Relaxed crystal structures

Mn2AlB2 (Cmmm), relaxed in PBE:
{"group": "Cmmm", "cell": {"a": 2.888, "b": 11.127, "c": 2.833}, "sites": [["Mn", "4i", 0, 0.1457, 0], ["Al", "2c", 0.5, 0, 0.5], ["B", "4j", 0, 0.2939, 0.5]]}

TaMn2B4 (Immm), relaxed in PBE:
{"group": "Immm", "cell": {"a": 3.158, "b": 12.878, "c": 3.035}, "sites": [["Ta", "2c", 0.5, 0.5, 0], ["Mn", "4g", 0, 0.1872, 0], ["B", "4g", 0, 0.3533, 0], ["B", "4h", 0, 0.4278, 0.5]]}

MnB (Cmcm), relaxed in PBE:
{"group": "Cmcm", "cell": {"a": 2.961, "b": 7.595, "c": 2.957}, "sites": [["Mn", "4c", 0, 0.1426, 0.25], ["B", "4c", 0, 0.4316, 0.25]]}

MnFeB2 (P21/m), relaxed in PBE:
{"group": "P2_1/m", "cell": {"a": 5.432, "b": 2.96, "c": 4.056, "beta": 90.05}, "sites": [["Mn", "2e", 0.1772, 0.25, 0.1213], ["Fe", "2e", 0.6789, 0.25, 0.3788], ["B", "2e", 0.0335, 0.25, 0.6166], ["B", "2e", 0.5348, 0.25, 0.8833]]}

Mn5SiB2 (I4/mcm), relaxed in PBE:
{"group": "I4/mcm", "cell": {"a": 5.554, "c": 10.284}, "sites": [["Mn", "4c", 0, 0, 0], ["Mn", "16l", 0.1672, 0.6672, 0.1365], ["Si", "4a", 0, 0, 0.25], ["B", "8h", 0.3794, 0.8794, 0]]}

WMn2B4 (Immm), relaxed in PBE:
{"group": "Immm", "cell": {"a": 3.091, "b": 12.834, "c": 3.014}, "sites": [["W", "2c", 0.5, 0.5, 0], ["Mn", "4g", 0, 0.186, 0], ["B", "4g", 0, 0.352, 0], ["B", "4h", 0, 0.4278, 0.5]]}
